Relaxed structures from a DFT study of these cases:
- Sn in place of one Mo atom 0.6 Å below the Si-terminated Mo3Si(110) surface
- Sn in place of one Mo atom 1.5 Å below the Si-terminated Mo3Si(110) surface
- Sn in place of one Mo atom 2.4 Å below the Si-terminated Mo3Si(110) surface
- Sn in place of one Mo atom 4.1 Å below the Si-terminated Mo3Si(110) surface

They can include metastable forms, forms that only their symmetry keeps from distorting, and reference structures, such as a clean host or a free molecule. Many lattices were held, and may come from another functional. Learned potentials proposed many of the starting structures, and made any amorphous part.

A slab (35 Mo, 16 Si and 1 Sn atoms), relaxed in rev-vdW-DF2 with the first 16 atoms held:
52
Lattice="8.4742 0 0 -2.8247 7.9895 0 0 0 23.9" pbc="T T F"
Si 0 0 5.5
Si 4.237 0 5.5
Si -1.412 3.995 5.5
Si 2.825 3.995 5.5
Mo 6.356 1.498 6.365
Mo 0.706 2.497 6.365
Mo 0.706 5.493 6.365
Mo 3.531 6.491 6.365
Mo 2.119 0 7.23
Mo 3.531 1.997 7.23
Mo 4.943 3.995 7.23
Mo -2.119 5.992 7.23
Mo 7.768 0.499 8.095
Mo -0.706 3.495 8.095
Mo 2.119 4.494 8.095
Mo 2.119 7.49 8.095
Si 1.412 2.004 8.929
Si 5.648 1.999 8.944
Si 0.003 5.99 8.928
Si 4.231 5.991 8.929
Mo 3.51 0.515 9.829
Mo 3.546 3.485 9.836
Mo 6.334 4.508 9.829
Mo -2.108 7.482 9.829
Mo -0.702 1.994 10.663
Mo 0.708 3.996 10.669
Mo 2.118 5.99 10.669
Mo 3.536 7.986 10.663
Mo 2.106 1.506 11.544
Mo 4.932 5.502 11.544
Mo -0.707 6.492 11.538
Mo 4.983 2.469 11.581
Si 4.242 0.004 12.399
Si 8.463 0.008 12.418
Si 2.825 3.995 12.411
Si 7.06 3.989 12.399
Mo 0.78 5.44 13.239
Mo 6.445 1.435 13.335
Mo 0.602 2.523 13.285
Mo 3.472 6.581 13.285
Mo 3.537 2.009 14.068
Mo 4.934 3.985 14.068
Mo -2.09 5.981 14.107
Mo -0.686 7.966 14.107
Mo -0.849 3.549 15.049
Mo 2.159 4.466 15.039
Mo 2.02 7.607 15.049
Si 0.057 5.952 15.633
Sn 7.98 0.349 15.666
Si 1.504 2.138 15.671
Si 5.571 2.052 15.705
Si 4.135 5.858 15.671

A slab (35 Mo, 16 Si and 1 Sn atoms), relaxed in rev-vdW-DF2 with the first 16 atoms held:
52
Lattice="8.4742 0 0 -2.8247 7.9895 0 0 0 23.9" pbc="T T F"
Si 0 0 5.5
Si 4.237 0 5.5
Si -1.412 3.995 5.5
Si 2.825 3.995 5.5
Mo 6.356 1.498 6.365
Mo 0.706 2.497 6.365
Mo 0.706 5.493 6.365
Mo 3.531 6.491 6.365
Mo 2.119 0 7.23
Mo 3.531 1.997 7.23
Mo 4.943 3.995 7.23
Mo -2.119 5.992 7.23
Mo 7.768 0.499 8.095
Mo -0.706 3.495 8.095
Mo 2.119 4.494 8.095
Mo 2.119 7.49 8.095
Si 1.409 2.004 8.933
Si 5.653 2 8.938
Si 0.004 5.985 8.933
Si 4.234 5.99 8.938
Mo 3.511 0.508 9.825
Mo 3.546 3.487 9.835
Mo 6.341 4.503 9.835
Mo -2.099 7.481 9.825
Mo 6.356 0 10.664
Mo -0.704 2.002 10.675
Mo 0.706 3.995 10.685
Mo 2.116 5.988 10.675
Mo 2.132 1.509 11.542
Mo -0.719 6.48 11.542
Mo 4.946 2.478 11.552
Mo 4.94 5.511 11.552
Si 4.225 0.006 12.42
Si -2.813 7.984 12.421
Si 2.913 4.009 12.476
Si 6.974 3.981 12.476
Mo 0.651 2.574 13.243
Mo 0.76 5.415 13.243
Mo 6.445 1.433 13.265
Mo 3.441 6.556 13.265
Mo 2.118 -0.001 14.054
Mo 3.632 2.092 14.096
Mo 6.254 5.897 14.096
Mo 7.933 0.47 15.028
Mo 1.952 7.519 15.028
Mo -0.722 3.541 15.069
Mo 2.136 4.448 15.069
Si 1.442 2.011 15.598
Si -0.03 5.978 15.599
Si 5.843 1.662 15.751
Sn 4.943 3.994 15.763
Si 4.043 6.326 15.75

A slab (35 Mo, 16 Si and 1 Sn atoms), relaxed in rev-vdW-DF2 with the first 16 atoms held:
52
Lattice="8.4742 0 0 -2.8247 7.9895 0 0 0 23.9" pbc="T T F"
Si 0 0 5.5
Si 4.237 0 5.5
Si -1.412 3.995 5.5
Si 2.825 3.995 5.5
Mo 6.356 1.498 6.365
Mo 0.706 2.497 6.365
Mo 0.706 5.493 6.365
Mo 3.531 6.491 6.365
Mo 2.119 0 7.23
Mo 3.531 1.997 7.23
Mo 4.943 3.995 7.23
Mo -2.119 5.992 7.23
Mo 7.768 0.499 8.095
Mo -0.706 3.495 8.095
Mo 2.119 4.494 8.095
Mo 2.119 7.49 8.095
Si 1.408 1.997 8.94
Si 5.656 1.992 8.942
Si 0.006 5.988 8.929
Si 4.236 5.996 8.94
Mo 3.516 0.508 9.826
Mo 3.545 3.486 9.831
Mo 6.342 4.505 9.826
Mo -2.098 7.476 9.812
Mo -0.701 2.007 10.696
Mo 0.719 3.997 10.664
Mo 2.121 5.979 10.664
Mo 3.523 7.981 10.696
Mo 4.931 2.505 11.543
Mo -0.693 6.482 11.549
Mo 2.119 1.509 11.562
Mo 4.933 5.489 11.562
Si 2.823 3.996 12.425
Si -1.399 4.065 12.401
Si -2.75 7.936 12.387
Si 1.351 7.953 12.401
Mo 0.641 2.572 13.285
Mo 0.793 5.431 13.284
Mo 3.438 6.527 13.285
Sn 6.458 1.426 13.358
Mo 2.113 0.009 14.132
Mo 3.512 2 14.12
Mo 4.934 4.011 14.12
Mo 6.345 5.994 14.131
Mo -0.783 3.586 15.095
Mo 2.218 4.424 15.103
Mo 2.007 7.532 15.095
Mo 7.987 0.345 15.204
Si 1.348 2.05 15.69
Si 0.077 5.938 15.66
Si 4.166 6.035 15.69
Si 5.716 1.95 15.809

A slab (35 Mo, 16 Si and 1 Sn atoms), relaxed in rev-vdW-DF2 with the first 16 atoms held:
52
Lattice="8.4742 0 0 -2.8247 7.9895 0 0 0 23.9" pbc="T T F"
Si 0 0 5.5
Si 4.237 0 5.5
Si -1.412 3.995 5.5
Si 2.825 3.995 5.5
Mo 6.356 1.498 6.365
Mo 0.706 2.497 6.365
Mo 0.706 5.493 6.365
Mo 3.531 6.491 6.365
Mo 2.119 0 7.23
Mo 3.531 1.997 7.23
Mo 4.943 3.995 7.23
Mo -2.119 5.992 7.23
Mo 7.768 0.499 8.095
Mo -0.706 3.495 8.095
Mo 2.119 4.494 8.095
Mo 2.119 7.49 8.095
Si 1.412 2.013 8.935
Si 5.637 2.006 8.941
Si -0.002 5.994 8.926
Si 4.221 5.987 8.936
Mo 3.506 0.514 9.827
Mo 6.338 4.506 9.818
Mo -2.115 7.483 9.819
Mo 3.583 3.461 9.891
Mo 6.319 0.02 10.651
Mo 7.74 2.021 10.659
Mo 0.689 4.01 10.667
Mo 2.094 5.999 10.653
Mo 2.083 1.512 11.529
Mo 4.931 5.513 11.527
Mo -0.739 6.508 11.54
Mo 5.011 2.448 11.644
Si 4.244 0.054 12.43
Si 8.309 0.112 12.392
Si 2.786 4.023 12.376
Si 7.021 3.975 12.432
Mo 3.461 6.582 13.221
Mo 0.584 2.55 13.272
Mo 0.751 5.489 13.262
Mo 2.029 0.035 13.984
Mo 3.409 2.064 14.043
Mo 4.831 4.07 14.048
Mo 6.293 6.018 14.05
Mo 7.863 0.357 14.905
Mo -0.676 3.638 15.04
Mo 2.143 4.477 15.047
Mo 1.996 7.466 15.004
Sn 5.736 1.963 15.632
Si 4.144 6.047 15.641
Si 1.303 2.036 15.716
Si -0.036 6.019 15.655
Si 2.975 0.487 16.463

A slab (35 Mo, 16 Si and 1 Sn atoms), relaxed in rev-vdW-DF2 with the first 16 atoms held:
52
Lattice="8.4742 0 0 -2.8247 7.9895 0 0 0 23.9" pbc="T T F"
Si 0 0 5.5
Si 4.237 0 5.5
Si -1.412 3.995 5.5
Si 2.825 3.995 5.5
Mo 6.356 1.498 6.365
Mo 0.706 2.497 6.365
Mo 0.706 5.493 6.365
Mo 3.531 6.491 6.365
Mo 2.119 0 7.23
Mo 3.531 1.997 7.23
Mo 4.943 3.995 7.23
Mo -2.119 5.992 7.23
Mo 7.768 0.499 8.095
Mo -0.706 3.495 8.095
Mo 2.119 4.494 8.095
Mo 2.119 7.49 8.095
Si 1.414 2 8.945
Si 5.66 1.99 8.869
Si 0.012 5.984 8.939
Si 4.235 5.99 8.945
Mo 3.507 0.505 9.833
Mo 3.508 3.511 9.818
Mo 6.343 4.515 9.833
Mo -2.099 7.476 9.832
Mo -0.678 1.996 10.68
Mo 0.703 3.997 10.693
Mo 2.116 5.994 10.693
Mo 3.541 7.963 10.68
Mo 2.112 1.509 11.59
Sn 4.99 2.464 11.604
Mo 4.931 5.495 11.59
Mo -0.713 6.497 11.564
Si -2.816 7.983 12.426
Si -1.348 4.047 12.484
Si 2.783 4.024 12.474
Si 1.385 7.912 12.484
Mo 0.626 2.542 13.315
Mo 0.779 5.442 13.319
Mo 3.461 6.551 13.315
Mo 6.517 1.383 13.381
Mo 3.486 2.006 14.17
Mo 4.919 4.034 14.17
Mo -2.124 6.009 14.164
Mo -0.724 7.988 14.164
Mo -0.779 3.542 15.121
Mo 2.162 4.464 15.144
Mo 2.051 7.543 15.122
Mo 7.865 0.432 15.186
Si 5.688 1.971 15.682
Si 1.352 2.053 15.705
Si 0.054 5.954 15.696
Si 4.164 6.031 15.706
